Relaxed surfaces of SiCdSr (F-43m)

Miller indices refer to the conventional cell with roughly a = 6.9 Å. A slab's termination, or an adsorbate's site, needn't be the most stable one. Unless it was free, the lattice is the bulk crystal's, which may come from another functional.

A (111) slab (4 Cd, 4 Si and 4 Sr atoms), relaxed in r2SCAN+rVV10 with the first 6 atoms held:
12
Lattice="4.88 0 0 -2.44 4.2262 0 0 0 29.3458" pbc="T T F"
Cd 0 2.817 11.685
Si 2.44 1.409 12.681
Sr 0 0 13.677
Cd 2.44 1.409 15.669
Si 0 0 16.665
Sr 0 2.817 17.661
Cd 0 0 8.073
Si 0 2.817 8.553
Sr 2.44 1.409 9.7
Cd 0 0 19.661
Si 0 2.817 20.682
Sr 2.44 1.409 21.748

A (110) slab (6 Cd, 6 Si and 6 Sr atoms), relaxed in r2SCAN+rVV10 with the first 6 atoms held:
18
Lattice="4.88 0 0 0 6.9014 0 0 0 27.6001" pbc="T T F"
Cd 0 0 12.58
Sr 0 3.451 12.58
Si 2.44 5.176 12.58
Sr 2.44 0 15.02
Si 0 1.725 15.02
Cd 2.44 3.451 15.02
Sr 0 3.312 7.396
Si 2.44 5.187 7.741
Cd 0 6.484 8.178
Si 0 1.831 10.044
Cd 2.44 3.567 10.03
Sr 2.44 0.137 10.244
Sr 0 3.587 17.356
Cd 0 0.116 17.57
Si 2.44 5.282 17.557
Cd 2.44 3.033 19.422
Si 0 1.736 19.859
Sr 2.44 6.763 20.204

A (331) slab (10 Cd, 10 Si and 10 Sr atoms), relaxed in r2SCAN+rVV10 with the first 12 atoms held:
30
Lattice="4.88 0 0 2.44 10.6358 0 0 0 30.4412" pbc="T T F"
Cd 4.88 1.12 12.45
Si 4.88 10.076 12.846
Sr 2.44 8.397 13.242
Cd 2.44 5.038 14.033
Si 4.88 3.359 14.429
Sr 2.44 1.679 14.825
Cd 4.88 8.956 15.616
Si 2.44 7.277 16.012
Sr 4.88 5.598 16.408
Cd 4.88 2.239 17.2
Si 2.44 0.56 17.596
Sr 2.44 9.516 17.991
Si 4.88 8.942 8.103
Sr 2.44 7.09 8.173
Cd 2.44 10.362 8.2
Si 4.88 2.323 9.577
Cd 2.44 3.744 9.691
Sr 2.44 0.593 10.127
Cd 4.88 7.863 10.684
Si 2.44 6.217 11.128
Sr 4.88 4.556 11.691
Cd 2.44 6.229 18.889
Si 4.88 4.571 19.254
Sr 2.44 2.855 19.468
Cd 4.88 10.111 20.4
Si 2.44 8.391 20.795
Sr 4.88 6.696 21.408
Cd 4.88 2.826 21.602
Si 2.44 1.623 22.305
Sr 2.44 10.512 22.941

A (210) slab (10 Cd, 10 Si and 10 Sr atoms), relaxed in r2SCAN+rVV10 with the first 12 atoms held:
30
Lattice="6.9014 0 0 -3.4507 7.716 0 0 0 30.0604" pbc="T T F"
Si -1.725 6.944 12.33
Sr 0 4.63 13.101
Cd 3.451 4.63 13.101
Si 5.176 2.315 13.873
Sr 0 0 14.644
Cd 3.451 0 14.644
Si 1.725 5.401 15.416
Cd 0 3.086 16.188
Sr 3.451 3.086 16.188
Si 1.725 0.772 16.959
Sr 0 6.173 17.731
Cd 3.451 6.173 17.731
Sr 2.008 1.712 8.351
Si 0.712 4.561 8.581
Cd -1.246 3.063 9.145
Si 5.261 0.593 9.297
Sr 3.504 5.794 9.77
Cd 0.007 6.467 10.165
Si 1.564 3.606 10.677
Cd 0.013 1.364 11.507
Sr 3.494 1.608 11.663
Si 5.134 3.906 18.527
Sr -0.238 1.456 19.144
Cd 3.193 1.627 19.241
Si 1.855 6.704 20.089
Cd 0.512 4.368 20.431
Sr 3.815 4.411 21.265
Si 1.691 2.205 21.487
Cd -2.971 7.535 21.934
Sr 3.644 0.015 22.397
